Relaxed structures from a DFT study of an O vacancy near the interface of Hf0.5Zr0.5O2/SiO2 on Si(001)

They can include metastable forms and reference structures, such as a clean host or a free molecule. Learned potentials proposed many of the starting structures, and made any amorphous part.

A periodic cell (H8Hf34O259Si244Zr32, charge +1, net moment 1 μB), relaxed in HSE06:
577
Lattice="10.8885 10.8885 0 -10.8885 10.8885 0 1.0861 -0.355 38.0228" pbc="T T T"
O -2.564 8.12 0.217
O -8.033 13.622 0.152
O 2.854 13.622 0.181
O -2.564 19.009 0.219
Si -1.419 9.27 0.269
Si -6.855 14.743 0.286
Si 4.034 14.742 0.313
Si -1.419 20.16 0.267
Si 1.6 1.73 0.414
Si 2.01 7.056 0.386
Si -6.772 9.403 0.44
Si 4.107 9.393 0.442
Si 1.599 12.62 0.447
Si 2.019 17.954 0.38
Si -3.676 6.975 0.506
Si -3.675 17.864 0.51
Si -1.705 3.584 0.624
Si -3.376 12.691 0.583
Si 7.515 12.692 0.588
Si -1.703 14.47 0.631
Si 0.25 8.157 1.558
Si 2.836 10.948 1.643
Si -8.052 10.957 1.631
Si 0.253 19.047 1.552
Si 3.035 5.466 1.726
Si -2.398 10.914 1.724
Si 8.491 10.912 1.724
Si -5.212 13.681 1.665
Si 5.68 13.675 1.677
Si 3.031 16.362 1.732
Si -2.568 5.394 1.815
Si -5.244 8.201 1.756
Si 5.642 8.199 1.758
Si -2.567 16.284 1.818
Si 0.111 2.77 1.853
Si 0.105 13.662 1.878
Si -1.095 6.807 3.009
Si -9.355 9.549 3.004
Si 1.53 9.544 3.016
Si -6.613 12.284 2.988
Si 4.278 12.278 2.997
Si -1.092 17.699 3.009
Si 1.565 4.167 3.073
Si -6.542 6.817 3.138
Si 4.347 6.81 3.138
Si -3.849 9.584 3.057
Si 7.04 9.583 3.057
Si 1.563 15.064 3.085
Si -1.097 1.306 3.196
Si -3.957 4.12 3.17
Si -1.107 12.194 3.211
Si -3.962 15.009 3.167
Si -2.529 2.724 4.444
Si 0.222 5.502 4.448
Si -7.971 8.212 4.394
Si -2.477 8.181 4.381
Si 2.918 8.203 4.399
Si -5.254 10.934 4.393
Si 5.64 10.931 4.398
Si -7.955 13.645 4.389
Si 2.936 13.647 4.392
Si -2.474 19.071 4.383
Si -5.238 5.485 4.545
Si 5.65 5.481 4.549
Si -10.623 10.854 4.502
Si 0.261 10.852 4.511
Si -2.542 13.616 4.455
Si 0.22 16.4 4.458
Si 1.61 1.39 5.798
Si -1.15 4.109 5.782
Si 4.256 4.099 5.815
Si -3.827 6.856 5.814
Si 1.572 6.859 5.792
Si 7.064 6.854 5.815
Si -1.15 9.514 5.809
Si -6.602 9.567 5.771
Si 4.293 9.561 5.772
Si -3.913 12.274 5.797
Si 1.612 12.281 5.8
Si 6.993 12.273 5.79
Si -1.155 15.006 5.787
Si 4.26 14.992 5.814
Si 1.575 17.763 5.794
Si -1.142 20.41 5.805
Si 0.219 2.75 7.143
Si 2.918 5.492 7.148
Si -5.223 8.217 7.144
Si 5.671 8.213 7.149
Si -2.523 10.912 7.121
Si 8.377 10.913 7.124
Si 0.219 13.644 7.141
Si 5.651 13.644 7.149
Si 2.921 16.392 7.143
Si -2.488 5.471 7.173
Si 0.212 8.175 7.177
Si -7.935 10.929 7.177
Si 2.962 10.93 7.172
Si -5.261 13.635 7.166
Si -2.49 16.366 7.185
Si 0.216 19.08 7.183
Si -1.166 1.392 8.494
Si -3.88 4.112 8.512
Si 1.567 4.136 8.501
Si -6.587 6.843 8.504
Si 4.301 6.834 8.5
Si -9.315 9.565 8.528
Si -3.865 9.581 8.508
Si 1.578 9.552 8.505
Si 7.043 9.573 8.507
Si -1.167 12.277 8.48
Si 4.33 12.295 8.532
Si -3.888 14.992 8.509
Si 1.568 15.04 8.491
Si -1.142 6.827 8.552
Si -6.594 12.29 8.56
Si -1.136 17.736 8.557
Si 0.178 10.898 9.831
Si 2.968 13.715 9.831
Si 0.169 0.02 9.863
Si -2.529 2.745 9.876
Si 2.921 2.804 9.884
Si -5.227 5.486 9.874
Si 0.224 5.464 9.896
Si 5.649 5.468 9.871
Si -7.927 8.212 9.88
Si -2.519 8.218 9.877
Si 2.961 8.209 9.868
Si 8.379 8.224 9.906
Si -5.199 10.936 9.891
Si 5.718 10.942 9.875
Si -2.536 13.619 9.862
Si 0.223 16.367 9.895
Si 1.581 12.306 11.056
Si 1.511 1.424 11.157
Si -1.183 4.118 11.221
Si 1.592 6.849 11.228
Si 7 6.839 11.216
Si -3.897 6.876 11.228
Si -6.535 9.565 11.234
Si 4.379 9.562 11.195
Si -1.192 15.004 11.19
Si 1.593 17.746 11.239
Si 4.313 4.128 11.283
Si -1.179 9.572 11.265
Si 9.708 9.598 11.312
Si -3.86 12.272 11.298
Si 7.043 12.278 11.305
Si 4.321 15.038 11.276
Si -7.936 11.005 12.434
Si 3.007 11.032 12.377
Si 0.194 13.578 12.414
Si 0.105 2.69 12.56
Si 2.962 5.535 12.616
Si -2.5 5.552 12.555
Si 0.232 8.22 12.577
Si 5.698 8.198 12.626
Si -2.54 16.375 12.569
Si 2.979 16.443 12.629
Si 0.223 19.099 12.599
Si -5.195 8.218 12.677
Si -2.551 10.876 12.707
Si -5.21 13.645 12.667
Si 5.685 13.658 12.652
Si 8.337 10.922 12.77
Si 1.706 9.658 13.693
Si 1.536 14.961 13.708
Si 1.527 4.085 13.757
Si -9.249 9.656 13.785
Si -3.854 4.218 13.942
Si -6.61 12.237 13.943
Si -1.079 12.247 13.898
Si 4.296 12.248 13.941
Si -1.157 17.729 13.93
Si -1.133 6.886 13.97
Si 4.279 6.926 14.035
Si -3.858 15.032 14.021
Si -6.641 6.966 14.097
Si 7.007 9.5 14.148
Si -3.865 9.522 14.198
Si 9.677 12.304 14.151
Si 2.629 2.549 15.095
Si 0.073 5.259 15.117
Si 3.309 8.791 15.147
Si 0.589 11.112 15.11
Si 2.623 13.444 15.074
Si 0.049 16.096 15.065
Si 0.539 0.236 15.228
Si -7.615 8.834 15.248
Si 5.106 10.426 15.22
Si -2.14 13.875 15.172
Si -4.977 5.801 15.274
Si 5.878 5.778 15.319
Si -5.786 10.449 15.254
Si -2.278 3.205 15.362
Si -2.622 7.892 15.541
Si 8.242 7.872 15.459
O 1.566 1.434 15.639
O 1.577 12.313 15.627
O -1.035 14.993 15.669
O -1.045 4.207 15.765
O -3.813 6.811 15.804
O 7.066 6.794 15.78
H 0.844 16.719 16.146
H 0.866 5.891 16.193
O 3.075 3.341 16.442
O 3.041 14.293 16.422
O 0.305 10.216 16.459
O -2.681 13.082 16.495
O 2.51 8.63 16.596
H 5.37 10.835 16.63
O 0.332 21.185 16.629
O 5.172 5.375 16.731
O -8.371 8.707 16.729
H -5.518 10.881 16.656
O 5.337 16.103 16.697
O 7.794 13.856 16.805
O -1.966 19.034 16.939
O -1.974 8.087 17.062
Si 1.319 9.372 17.418
Si 1.301 20.279 17.579
Si 5.149 14.996 17.819
O -4.438 14.333 17.911
O -0.874 16.831 17.945
Si 2.648 3.381 17.995
Si -3.014 13.572 17.996
Si 2.512 14.327 17.963
O -0.776 5.946 18.061
O 1.003 14.888 18.068
Si -5.526 15.5 18.129
O 1.138 4.009 18.16
O 0.423 8.271 18.179
Si -1.094 18.42 18.171
O 0.352 19.14 18.22
Si -1.004 7.54 18.256
Si 7.86 14.012 18.4
O 2.008 10.324 18.508
O 2.715 12.849 18.532
O -1.706 14.404 18.498
O -8.18 12.785 18.597
O 3.749 15.227 18.625
Si -0.443 15.428 18.633
O 3.876 4.213 18.665
O -1.553 3.59 18.835
Si -0.233 4.607 18.788
O -8.926 10.271 18.762
O 6.617 15.216 18.91
O -3.319 12.332 18.954
O 7.314 12.704 19.12
O 6.044 5.52 19.283
Si 2.121 11.646 19.417
Si -8.789 11.666 19.576
O -1.862 18.618 19.608
O -1.59 7.76 19.775
O 0.638 12.185 19.833
O 6.683 10.199 19.919
O 0.621 1.331 19.971
O -4.046 10.019 19.951
O -4.847 6.704 20.21
O -0.201 15.685 20.199
O 0.026 4.922 20.334
O 9.128 11.298 20.292
Si -3.234 11.402 20.258
Si 7.515 11.551 20.272
Si -4.44 5.176 20.475
O -1.636 11.149 20.485
O 3.005 11.317 20.704
Si -4.492 16.071 20.829
O -7.907 11.48 20.903
Hf -4.915 8.628 21.01
Si -0.37 11.95 21.049
Si -0.523 1.087 21.058
Hf 6.049 8.788 21.167
O -3.051 15.458 21.199
Si -1.643 18.874 21.199
O -3.047 5.021 21.266
O 5.326 15.221 21.263
Si -1.618 7.921 21.382
O -5.64 15.087 21.439
O 6.352 6.666 21.492
O -0.487 19.869 21.525
O -3.747 12.067 21.623
O 3.029 13.931 21.634
O 3.171 16.618 21.58
O 3.175 5.78 21.672
O 7.149 12.131 21.709
O -0.901 2.467 21.898
Zr -1.053 4.513 21.881
O -6.686 8.143 21.908
O -3.213 8.053 21.881
O 4.19 8.238 21.864
O -0.772 13.315 21.889
Zr -1.111 15.383 21.863
O 7.881 8.541 21.951
Si 3.871 15.215 21.987
O 1.576 7.879 22.075
O -0.84 9.106 22.056
O -1.492 17.499 22.102
O 1.572 18.615 22.103
O 2.853 3.158 22.207
Si 3.857 4.405 22.201
O -1.29 6.607 22.313
Si 3.002 7.238 22.336
O 0.431 11.251 22.289
Si 3 18.02 22.336
O 10.923 11.188 22.361
O -5.284 10.088 22.513
Hf 3.049 12.065 22.543
O 5.682 10.069 22.579
Hf -7.752 11.948 22.826
Zr 0.718 20.138 23.087
O 0.439 4.776 23.191
Zr 0.769 9.326 23.211
O -8.252 9.949 23.24
O 0.427 15.718 23.233
O 4.804 12.578 23.289
Zr -3.309 17.496 23.307
Zr -3.245 6.485 23.381
O 2.729 10.093 23.374
Hf -4.269 11.664 23.492
Hf 6.505 11.708 23.549
O -5.945 12.746 23.532
O 1.644 12.997 23.643
O 1.552 1.826 23.72
O 3.805 15.356 23.675
O -4.429 4.903 23.8
O -4.398 15.874 23.849
O 3.847 4.613 23.857
Hf -0.479 1.544 24.007
O -2.001 4.801 23.988
O 3.313 7.221 24
O -5.008 7.444 23.964
Zr -6.365 9.098 23.996
Zr 4.49 9.132 24.046
Hf -0.359 12.532 23.954
O -2.416 12.846 24.002
O -2.013 15.755 23.955
O 3.321 17.992 24.006
O 5.884 7.538 24.088
O 8.377 12.802 24.105
Hf 1.877 3.809 24.247
Hf 1.869 14.849 24.406
O 0.593 18.743 24.634
Zr -0.436 6.048 24.75
O 0.607 7.864 24.691
O -2.203 7.387 24.808
O 10.653 10.634 24.786
O -0.133 10.735 24.775
Zr -0.514 16.972 24.775
O -2.207 18.326 24.807
O -4.71 10.105 24.913
Hf 4.999 16.72 24.942
Hf 5.052 5.887 25.023
O 6.101 10.159 24.973
Zr 7.473 14.437 25.049
Zr -3.359 14.463 25.034
O -7.265 11.304 25.065
O 0.133 3.063 25.312
O 0.118 13.943 25.366
O 1.4 5.5 25.469
O 3.625 11.545 25.465
O -4.285 12.516 25.51
O 6.396 12.609 25.524
O 1.298 16.437 25.601
Zr -6.321 13.041 25.742
O 2.738 3.005 25.938
O -7.199 8.788 25.932
O -5.289 14.879 25.938
O 5.559 14.959 25.938
Hf 2.166 7.335 26.047
O 3.672 8.803 25.962
Hf 2.151 18.261 26.008
O 2.675 14.027 26.079
O -4.202 6.234 26.315
Zr 4.522 13.161 26.28
O 6.678 6.262 26.384
O 3.769 6.058 26.545
O -2.251 9.735 26.52
O 3.732 16.916 26.496
O -1.08 6.004 26.628
O 8.594 9.718 26.552
O -1.154 16.903 26.654
Hf -2.6 7.539 26.829
Hf 8.271 7.569 26.837
Hf 10.493 10.433 26.829
Hf -0.347 10.461 26.842
Zr -4.054 10.605 26.775
Zr 6.76 10.594 26.823
O 1.45 0.768 26.917
O 1.253 9.11 26.935
Zr -7.877 10.468 26.881
O -2.913 14.615 26.943
O 1.246 20.003 26.888
O -2.937 3.688 26.951
Zr 3.024 10.446 26.977
O 1.443 11.668 27.054
O -0.969 12.351 27.142
O 9.934 12.354 27.101
Hf 0.926 2.7 27.216
O -6.17 11.725 27.345
Hf 0.912 13.594 27.292
O -4.348 8.765 27.605
O 4.848 11.525 27.599
O 6.497 8.787 27.675
Zr 6.466 15.746 27.876
Zr -4.402 15.789 27.93
O 1.895 6.871 28.086
O -0.963 7.891 28.12
O 1.92 17.826 28.089
O -0.95 18.803 28.11
O -0.514 3.913 28.247
O 7.347 11.947 28.238
O -3.634 12.005 28.207
O 4.996 14.157 28.224
O -0.527 14.815 28.282
O 2.244 3.754 28.381
Zr 3.335 5.47 28.546
O -2.893 6.113 28.542
Hf -2.044 13.386 28.452
Hf 8.87 13.376 28.462
O -5.977 14.504 28.472
O 2.253 14.663 28.457
Zr 3.264 16.423 28.543
O -2.898 17.051 28.609
Hf -0.947 5.849 28.811
Hf -0.969 16.754 28.835
O -5.711 6.303 28.86
O 5.192 6.366 28.919
O -8.133 9.695 28.888
O -0.288 10.315 28.928
O 10.601 10.334 28.921
Zr 0.81 8.498 29.049
O 2.791 9.642 28.985
Zr 0.798 19.416 29.038
Zr -5.288 12.752 29.251
O 0.909 1.864 29.425
Hf -5.125 8.283 29.434
Zr 5.691 12.564 29.377
Hf 5.764 8.28 29.51
O 0.91 12.766 29.485
O -3.608 14.343 29.47
O 7.272 14.306 29.488
O -5.495 10.403 29.667
O 5.458 10.438 29.898
O -7.151 12.36 29.936
O 3.743 12.344 29.988
O 0.182 6.912 30.182
O 0.196 17.812 30.174
Hf 2.361 2.945 30.273
O -1.653 12.744 30.332
O 9.256 12.75 30.345
Hf 2.386 13.824 30.325
O 2.902 5.077 30.434
O -3.537 8.171 30.452
O 7.375 8.154 30.489
Hf -7.296 10.322 30.538
O 2.998 15.958 30.45
Hf 3.584 10.323 30.634
Zr -0.018 11.362 30.661
Zr 10.882 11.375 30.656
O -1.346 4.649 30.813
O -1.347 15.55 30.834
O -6.495 8.424 30.922
O 0.909 20.247 30.948
O 4.399 8.424 30.999
O 0.888 9.346 30.965
O -5.047 13.38 31.313
O 5.833 13.392 31.369
Zr -2.976 14.13 31.481
Zr 7.913 14.139 31.492
O 1.974 0.854 31.66
O 1.056 3.675 31.716
O 1.968 11.724 31.709
O 1.069 14.605 31.719
Si -0.307 4.486 32.029
Si -3.177 8.408 32.009
Si 7.728 8.393 32.044
Si -0.304 15.396 32.047
O 3.507 3.364 32.134
O -3.801 4.948 32.179
Hf 0.275 7.847 32.225
O 3.489 14.24 32.193
O -3.808 15.821 32.179
Hf 0.291 18.752 32.225
O -1.715 7.853 32.258
O 2.409 18.099 32.332
O -1.694 18.732 32.28
O 2.4 7.195 32.358
O 7.496 9.944 32.403
O -3.412 9.96 32.368
O -1.009 11.006 32.375
O 9.897 10.997 32.373
Zr 2.513 5.168 32.553
Si -6.054 13.479 32.594
Si 4.824 13.474 32.644
Zr 2.527 16.074 32.555
O 0.343 5.799 32.69
O -7.651 9.838 32.728
O -3.08 12.601 32.712
O 7.82 12.588 32.702
O 0.348 16.711 32.703
O 3.22 9.826 32.794
O -4.376 7.608 32.853
O 6.532 7.592 32.885
Hf -6.811 7.956 33.022
Si -2.485 11.139 33.011
Si 8.424 11.134 33.019
Si -8.119 11.359 33.048
O -6.612 12.003 32.981
O 4.266 11.994 33.026
O 4.75 16.849 33.045
O 4.754 5.951 33.063
Hf 4.067 7.936 33.061
Si 2.757 11.351 33.104
O -1.105 3.587 33.153
Si 6.399 5.94 33.209
Si -4.495 5.956 33.198
O -1.085 14.48 33.167
O -5.455 14.2 33.928
O 0.296 8.702 34.012
O 5.433 14.206 33.965
O 0.309 19.602 34.013
O 1.947 0.772 34.372
O 1.935 11.654 34.424
O 2.44 5.222 34.507
O 2.456 16.127 34.505
O -3.69 5.853 34.609
O -2.649 10.954 34.63
O 8.261 10.964 34.639
O -3.675 16.712 34.614
Si -0.889 3.434 34.813
Si -0.879 14.32 34.825
O 3.419 7.629 34.916
O 3.434 18.539 34.88
O 0.632 2.867 35.158
O 0.641 13.764 35.182
O -1.62 7.461 35.34
O -2.072 13.38 35.331
O 8.804 13.395 35.334
O -1.606 18.34 35.338
O 3.492 2.531 35.412
O -1.247 4.905 35.367
O 3.494 13.416 35.446
O -1.237 15.785 35.391
Si 1.969 1.934 35.517
Si 2.448 6.471 35.538
Si -0.13 8.14 35.453
Si -5.773 13.685 35.459
Si 5.117 13.681 35.492
Si 2.471 17.383 35.526
Si -0.121 19.032 35.452
Si -2.39 6.057 35.573
Si -3.069 12.136 35.65
O -4.677 12.473 35.607
O 6.212 12.465 35.625
Si 1.968 12.827 35.555
Si -2.38 16.939 35.58
Si 7.823 12.139 35.657
O 0.941 6.989 35.821
O 0.964 17.896 35.82
O -0.076 9.223 36.693
O -5.453 14.692 36.703
O 5.442 14.687 36.732
O -0.079 20.115 36.691
O 1.888 1.248 36.983
O 2.875 5.914 37.002
O 1.88 12.144 37.02
O 2.905 16.823 36.986
O -3.001 5.997 37.074
O -3.001 16.89 37.077
O -2.726 11.696 37.155
O 8.171 11.697 37.16
H -0.15 3.65 37.311
H -5.039 9.622 37.253
H 5.837 9.616 37.255
H -0.134 14.539 37.325
O -6.773 7.921 37.988
O 4.11 7.908 37.987
